Relaxed surfaces of La2NiO4 (P42/ncm)

Miller indices refer to the conventional cell with roughly a = 5.5 Å, c = 12.5 Å. A slab's termination, or an adsorbate's site, needn't be the most stable one. Unless it was free, the lattice is the bulk crystal's, which may come from another functional.

A (100) slab with OH added as an adsorbate (1 H, 16 La, 8 Ni and 33 O atoms, net moment 1 μB), relaxed in r2SCAN with the first 40 atoms held:
58
Lattice="5.5187 0 0 0 12.4525 0 0 0 26.6773" pbc="T T F"
O 4.662 0.057 6.853
O 1.909 6.169 6.855
Ni 0.178 6.166 7.911
Ni 2.934 12.427 7.912
O 5.316 4.118 8.036
La 2.801 4.484 8.046
La 5.401 10.722 8.041
La 0.031 1.78 8.065
La 2.661 7.992 8.069
O 2.98 10.329 8.095
O 2.607 2.112 8.176
O 0.201 8.347 8.203
O 4.09 6.288 9.171
O 1.322 12.299 9.163
O 4.067 0.034 9.464
O 1.317 6.033 9.46
O 0.187 2.206 10.522
O 2.572 8.433 10.522
Ni 0 0 10.709
La 2.709 1.697 10.659
Ni 2.759 6.226 10.709
La 0.05 7.923 10.659
La 5.468 4.529 10.759
La 2.81 10.755 10.759
O 2.947 4.02 10.896
O 5.331 10.246 10.896
O 1.38 0 12.089
O 4.139 0.212 12.089
O 1.38 6.226 12.089
O 4.139 6.438 12.089
O 5.331 4.02 13.281
O 2.947 10.246 13.281
La 2.81 4.529 13.418
La 5.468 10.755 13.418
Ni 2.759 0 13.468
La 0.05 1.697 13.519
Ni 0 6.226 13.468
La 2.709 7.923 13.519
O 2.572 2.206 13.656
O 0.187 8.433 13.656
O 1.317 12.265 14.723
O 4.071 6.298 14.794
O 1.361 6.032 14.937
O 4.107 0.062 15.009
O 2.527 8.42 15.888
O 0.218 2.178 15.982
O 3.062 4.06 15.979
La 2.669 1.767 16.093
La 2.804 10.718 16.125
La 5.421 4.528 16.241
Ni 2.826 6.178 16.193
La 0.059 7.985 16.17
O 5.314 10.309 16.164
Ni 0.183 12.381 16.279
O 4.258 6.319 17.318
O 1.886 12.403 17.33
O 1.503 6.143 17.541
H 1.999 6.201 18.363

A (100) slab (16 La, 8 Ni and 32 O atoms), relaxed in HSE06+D4 with the first 40 atoms held:
56
Lattice="5.5187 0 0 0 12.4525 0 0 0 26.6773" pbc="T T F"
O 4.662 0.057 6.853
O 1.909 6.169 6.855
Ni 0.178 6.166 7.911
Ni 2.934 12.427 7.912
O 5.316 4.118 8.036
La 2.801 4.484 8.046
La 5.401 10.722 8.041
La 0.031 1.78 8.065
La 2.661 7.992 8.069
O 2.98 10.329 8.095
O 2.607 2.112 8.176
O 0.201 8.347 8.203
O 4.09 6.288 9.171
O 1.322 12.299 9.163
O 4.067 0.034 9.464
O 1.317 6.033 9.46
O 0.187 2.206 10.522
O 2.572 8.433 10.522
Ni 0 0 10.709
La 2.709 1.697 10.659
Ni 2.759 6.226 10.709
La 0.05 7.923 10.659
La 5.468 4.529 10.759
La 2.81 10.755 10.759
O 2.947 4.02 10.896
O 5.331 10.246 10.896
O 1.38 0 12.089
O 4.139 0.212 12.089
O 1.38 6.226 12.089
O 4.139 6.438 12.089
O 5.331 4.02 13.281
O 2.947 10.246 13.281
La 2.81 4.529 13.418
La 5.468 10.755 13.418
Ni 2.759 0 13.468
La 0.05 1.697 13.519
Ni 0 6.226 13.468
La 2.709 7.923 13.519
O 2.572 2.206 13.656
O 0.187 8.433 13.656
O 4.045 6.275 14.693
O 1.298 12.24 14.699
O 4.085 0.086 15.014
O 1.316 6.057 15.021
O 0.24 2.139 15.934
O 3.016 4.089 16.037
O 2.549 8.35 15.971
La 2.639 1.768 16.068
La 5.379 4.496 16.088
La 0.043 8.006 16.072
O 5.256 10.329 16.103
La 2.81 10.711 16.083
Ni 2.935 6.206 16.251
Ni 0.18 12.38 16.253
O 4.677 6.29 17.286
O 1.919 12.38 17.284

A (100) slab with OH added as an adsorbate (1 H, 16 La, 8 Ni and 33 O atoms, net moment 1 μB), relaxed in HSE06+D4 with the first 40 atoms held:
58
Lattice="5.5187 0 0 0 12.4525 0 0 0 26.6773" pbc="T T F"
O 4.662 0.057 6.853
O 1.909 6.169 6.855
Ni 0.178 6.166 7.911
Ni 2.934 12.427 7.912
O 5.316 4.118 8.036
La 2.801 4.484 8.046
La 5.401 10.722 8.041
La 0.031 1.78 8.065
La 2.661 7.992 8.069
O 2.98 10.329 8.095
O 2.607 2.112 8.176
O 0.201 8.347 8.203
O 4.09 6.288 9.171
O 1.322 12.299 9.163
O 4.067 0.034 9.464
O 1.317 6.033 9.46
O 0.187 2.206 10.522
O 2.572 8.433 10.522
Ni 0 0 10.709
La 2.709 1.697 10.659
Ni 2.759 6.226 10.709
La 0.05 7.923 10.659
La 5.468 4.529 10.759
La 2.81 10.755 10.759
O 2.947 4.02 10.896
O 5.331 10.246 10.896
O 1.38 0 12.089
O 4.139 0.212 12.089
O 1.38 6.226 12.089
O 4.139 6.438 12.089
O 5.331 4.02 13.281
O 2.947 10.246 13.281
La 2.81 4.529 13.418
La 5.468 10.755 13.418
Ni 2.759 0 13.468
La 0.05 1.697 13.519
Ni 0 6.226 13.468
La 2.709 7.923 13.519
O 2.572 2.206 13.656
O 0.187 8.433 13.656
O 1.297 12.247 14.704
O 4.057 6.313 14.786
O 1.375 6.017 14.926
O 4.104 0.083 15.019
O 0.262 2.205 15.939
O 3.104 4.052 15.931
O 2.474 8.431 15.852
La 2.65 1.774 16.051
La 0.072 7.99 16.126
O 5.262 10.292 16.131
La 2.814 10.717 16.077
La 5.416 4.532 16.192
Ni 2.832 6.169 16.173
Ni 0.19 12.355 16.269
O 4.256 6.326 17.276
O 1.901 12.388 17.292
O 1.519 6.108 17.502
H 1.99 6.168 18.335
